Relaxed structures from a DFT study of interstitial F in amorphous Ga-Zn oxide (Ga:Zn = 5:1)

They can include metastable forms and reference structures, such as a clean host or a free molecule. Learned potentials proposed many of the starting structures, and made any amorphous part.

A periodic cell (FGa60O102Zn12, charge -1), relaxed in r2SCAN:
175
Lattice="12.7802 0 0 0 12.7802 0 0 0 12.7802" pbc="T T T"
O 9.97 12.541 0.05
O 0.746 2.618 0.228
Ga 9.25 10.746 0.221
Ga 5.043 8.496 0.425
O 0.225 9.846 0.351
O 3.117 1.412 0.543
Ga 0.478 8.013 0.484
O 10.933 4.51 0.556
Zn 8.238 7.349 0.57
O 5.824 12.69 0.598
Ga 11.812 2.873 0.81
O 6.891 4.178 0.785
Ga 1.299 11.217 0.814
O 2.608 4.773 0.873
O 9.437 9.057 0.907
Ga 4.029 12.651 0.909
O 8.388 1.556 1.135
O 4.478 6.938 1.136
Ga 5.728 5.552 1.291
Zn 2.318 2.994 1.506
O 11.937 7.27 1.544
O 1.932 7.601 1.479
O 8.274 11.646 1.753
O 11.203 1.489 1.912
Ga 9.683 0.266 1.969
Ga 7.603 3.029 1.977
O 5.23 9.433 2.028
Ga 6.844 0.191 2.104
Ga 3.074 6.107 2.054
Ga 10.418 8.196 2.146
F 2.25 10.071 2.079
O 1.181 12.513 2.15
Ga 11.343 5.532 2.205
O 9.63 6.495 2.237
O 7.049 6.616 2.176
O 12.355 3.895 2.463
O 10.966 11.688 2.511
Ga 12.311 0.164 2.737
O 6.273 1.935 2.675
O 4.579 5.032 2.718
O 3.909 12.152 2.668
O 8.756 4.009 3.012
Ga 1.864 8.355 3.184
Ga 4.206 10.419 3.199
Zn 6.211 8.123 3.272
O 2.15 2.432 3.421
Ga 8.282 5.823 3.422
Zn 7.855 10.705 3.538
Zn 2.475 0.385 3.587
O 9.167 1.003 3.654
O 2.312 6.566 3.705
Zn 9.939 2.718 3.81
O 10.584 8.937 3.83
O 6.798 12.316 3.849
Ga 0.234 2.958 3.91
O 7.879 8.877 3.884
O 11.554 6.038 4.066
O 12.581 1.196 4.228
O 0.418 8.832 4.156
Ga 10.826 10.793 4.152
O 2.984 9.439 4.287
Ga 5.687 1.952 4.428
Ga 5.069 5.335 4.487
O 5.049 7.249 4.591
O 4.682 3.431 4.749
O 5.28 10.251 4.741
O 6.898 5.142 4.752
O 12.379 11.419 4.806
Ga 11.916 7.725 4.853
O 4.539 0.607 4.993
Ga 2.843 3.323 5.025
O 11.185 3.393 5.049
O 9.258 11.22 4.962
O 1.048 4.175 5.076
O 8.924 6.655 5.079
Zn 1.258 10.368 5.196
Ga 8.549 0.308 5.278
Ga 8.992 8.535 5.348
O 1.883 12.41 5.369
O 7.187 1.96 5.51
Ga 1.978 6.268 5.479
Ga 5.665 11.909 5.464
Ga 12.109 5.011 5.588
Ga 4.268 8.632 5.587
Ga 0.025 0.161 5.851
O 3.376 5.097 5.947
O 0.245 6.595 6.034
Ga 7.854 5.737 6.248
O 2.664 7.758 6.326
O 10.78 8.325 6.257
O 9.892 1.011 6.434
O 2.756 2.167 6.439
O 7.271 12.221 6.425
Ga 3.222 0.347 6.489
O 12.729 1.834 6.776
Ga 11.011 2.622 6.795
O 8.031 9.169 6.869
Ga 7.088 2.961 7.012
O 8.455 4.246 7.138
O 0.997 10.009 7.137
O 4.532 11.961 7.074
O 4.861 8.94 7.24
O 11.621 4.433 7.332
O 11.879 12.199 7.398
Ga 7.949 10.912 7.483
O 5.634 4.035 7.607
O 7.01 6.719 7.569
Ga 3.828 4.578 7.694
Ga 1.732 8.436 7.72
Ga 1.404 2.165 7.852
Ga 11.236 8.035 8.025
Ga 6.451 8.556 7.954
O 2.049 0.394 8.065
Ga 10.366 0.256 8.189
Ga 12.511 10.748 8.263
O 2.327 3.779 8.381
O 10.389 2.204 8.549
O 0.213 7.626 8.514
O 7.634 2.178 8.574
O 9.22 11.595 8.643
Ga 6.19 5.541 8.738
O 6.581 10.479 8.694
Ga 5.067 11.548 8.788
O 4.397 5.892 8.901
O 10.375 6.648 8.865
O 11.121 9.655 8.9
Ga 11.577 5.252 8.981
Zn 8.86 3.672 9.105
O 2.526 8.202 9.352
O 0.393 2.541 9.591
O 3.459 11.013 9.632
Ga 2.031 12.201 9.607
O 5.273 0.373 9.72
O 5.839 8.004 9.755
O 8.448 8.735 9.836
Ga 6.709 1.474 9.93
O 0.618 11.042 9.869
O 11.214 0.343 9.995
O 7.442 5.082 9.976
O 0.381 5.361 9.961
Ga 9.568 10.256 9.996
Ga 11.419 2.253 10.123
Ga 1.527 3.933 10.062
Zn 8.817 6.855 10.085
Ga 4.058 7.454 10.11
O 10.577 4.2 10.177
Ga 1.188 7.068 10.162
O 2.422 0.79 10.757
Zn 4.032 1.858 10.839
O 5.755 2.714 10.921
Ga 6.89 9.222 10.886
O 2.756 6.315 10.999
O 7.914 0.667 11.058
Zn 12.575 9.749 11.143
O 2.896 3.486 11.15
Ga 3.834 10.425 11.332
O 5.641 10.627 11.268
O 10.812 10.576 11.403
O 0.185 7.866 11.455
O 8.208 10.646 11.48
O 8.513 3.356 11.633
Ga 6.723 4.139 11.614
Ga 11.411 12.37 11.643
O 3.863 8.659 11.761
Zn 6.79 12.056 11.782
O 10.901 2.094 11.949
Ga 9.831 4.677 11.894
O 9.073 6.32 11.911
Ga 3.476 4.997 12.032
O 5.288 5.295 12.082
Ga 9.056 1.586 12.151
Ga 1.522 1.139 12.303
O 0.313 12.497 12.405
O 6.734 8.278 12.502
O 3 11.416 12.683

A periodic cell (FGa60O102Zn12, charge -1), relaxed in HSE06:
175
Lattice="12.7802 0 0 0 12.7802 0 0 0 12.7802" pbc="T T T"
O 9.979 12.534 0.054
O 0.741 2.604 0.227
Ga 9.257 10.75 0.229
O 0.237 9.838 0.34
Ga 5.045 8.495 0.426
Ga 0.473 8.006 0.481
O 3.108 1.399 0.552
O 10.936 4.509 0.551
Zn 8.243 7.363 0.557
O 5.822 12.687 0.623
Ga 11.812 2.873 0.808
O 6.882 4.178 0.784
Ga 1.305 11.208 0.808
O 2.618 4.772 0.871
O 9.446 9.065 0.921
Ga 4.027 12.649 0.921
O 8.398 1.564 1.138
O 4.473 6.941 1.13
Ga 5.726 5.556 1.285
Zn 2.313 2.991 1.498
O 11.931 7.264 1.538
O 1.914 7.586 1.487
O 8.282 11.659 1.754
O 11.216 1.471 1.884
Ga 9.688 0.277 1.973
Ga 7.595 3.03 1.967
Ga 3.074 6.108 2.047
O 5.224 9.428 2.029
Ga 6.846 0.192 2.121
F 2.245 10.056 2.07
O 1.171 12.495 2.144
Ga 11.343 5.529 2.204
O 9.634 6.491 2.246
O 7.051 6.62 2.167
Ga 10.421 8.188 2.151
O 12.34 3.888 2.463
O 10.965 11.694 2.524
Ga 12.309 0.167 2.719
O 6.287 1.932 2.69
O 4.582 5.045 2.708
O 3.893 12.14 2.672
O 8.727 4.015 3.016
Ga 1.861 8.344 3.186
Ga 4.203 10.414 3.2
Zn 6.213 8.126 3.274
O 2.139 2.429 3.416
Ga 8.274 5.83 3.419
Zn 7.878 10.709 3.537
Zn 2.455 0.38 3.581
O 9.163 1.007 3.662
O 2.321 6.561 3.704
O 10.591 8.934 3.827
O 6.794 12.301 3.848
Zn 9.868 2.743 3.876
Ga 0.222 2.944 3.901
O 7.877 8.883 3.902
O 11.552 6.027 4.069
O 12.58 1.182 4.219
O 0.419 8.81 4.163
Ga 10.839 10.785 4.15
O 2.98 9.431 4.277
Ga 5.684 1.967 4.438
Ga 5.064 5.339 4.473
O 5.042 7.249 4.588
O 4.662 3.442 4.729
O 6.886 5.155 4.75
O 5.259 10.259 4.746
O 12.38 11.402 4.826
Ga 11.912 7.71 4.855
O 4.55 0.613 4.994
Ga 2.828 3.32 5.02
O 9.274 11.221 4.954
O 11.178 3.382 5.06
O 1.035 4.154 5.064
O 8.905 6.654 5.079
Zn 1.254 10.353 5.201
Ga 8.569 0.289 5.283
Ga 8.986 8.527 5.359
O 1.883 12.409 5.37
O 7.174 1.968 5.525
Ga 1.986 6.281 5.479
Ga 5.668 11.914 5.459
Ga 12.119 4.997 5.585
Ga 4.266 8.634 5.58
Ga 0.029 0.153 5.846
O 3.357 5.091 5.955
O 0.252 6.579 6.025
Ga 7.836 5.74 6.245
O 2.661 7.768 6.325
O 10.776 8.306 6.255
O 9.893 1.007 6.442
O 2.755 2.163 6.429
O 7.283 12.208 6.412
Ga 3.225 0.348 6.481
O 12.739 1.823 6.771
Ga 11.03 2.613 6.804
O 8.033 9.171 6.878
Ga 7.082 2.962 7.026
O 8.433 4.257 7.141
O 0.996 10.005 7.143
O 4.542 11.976 7.071
O 4.865 8.933 7.227
O 11.624 4.429 7.33
O 11.887 12.204 7.404
Ga 7.946 10.912 7.491
O 5.627 4.037 7.609
O 7.002 6.72 7.571
Ga 3.826 4.585 7.694
Ga 1.735 8.437 7.723
Ga 1.412 2.157 7.844
Ga 11.247 8.036 8.021
Ga 6.444 8.559 7.952
O 2.064 0.398 8.067
Ga 10.372 0.251 8.191
Ga 12.514 10.75 8.263
O 2.344 3.757 8.384
O 10.396 2.196 8.546
O 0.22 7.625 8.509
O 7.628 2.191 8.588
O 9.224 11.591 8.642
Ga 6.19 5.537 8.734
O 6.571 10.489 8.683
Ga 5.067 11.568 8.786
O 4.402 5.895 8.899
O 10.393 6.65 8.866
O 11.125 9.655 8.888
Ga 11.583 5.247 8.978
Zn 8.853 3.685 9.105
O 2.528 8.197 9.348
O 0.386 2.545 9.578
O 3.468 11.03 9.64
Ga 2.034 12.206 9.606
O 5.272 0.395 9.703
O 5.837 8.021 9.752
O 8.45 8.75 9.848
Ga 6.71 1.481 9.943
O 0.393 5.358 9.944
O 0.627 11.042 9.86
O 11.212 0.343 10.001
Ga 1.525 3.923 10.049
O 7.431 5.081 9.979
Ga 9.573 10.261 9.998
Ga 11.418 2.248 10.119
Zn 8.844 6.874 10.089
Ga 4.061 7.463 10.105
O 10.575 4.203 10.171
Ga 1.195 7.064 10.16
O 2.414 0.792 10.758
Zn 4.025 1.87 10.815
O 5.756 2.717 10.927
Ga 6.888 9.233 10.886
O 2.766 6.326 10.997
O 7.907 0.679 11.075
O 2.889 3.497 11.145
Zn 12.582 9.748 11.14
Ga 3.85 10.438 11.333
O 5.652 10.645 11.259
O 10.818 10.577 11.393
O 0.196 7.861 11.452
O 8.217 10.649 11.494
O 8.512 3.367 11.644
Ga 6.718 4.141 11.614
Ga 11.411 12.367 11.644
O 3.881 8.676 11.756
Zn 6.804 12.056 11.814
O 10.891 2.103 11.939
Ga 9.835 4.676 11.891
O 9.086 6.321 11.908
Ga 3.473 5.002 12.027
O 5.283 5.288 12.091
Ga 9.055 1.599 12.155
Ga 1.523 1.128 12.31
O 0.316 12.489 12.399
O 6.733 8.29 12.498
O 3.008 11.417 12.685
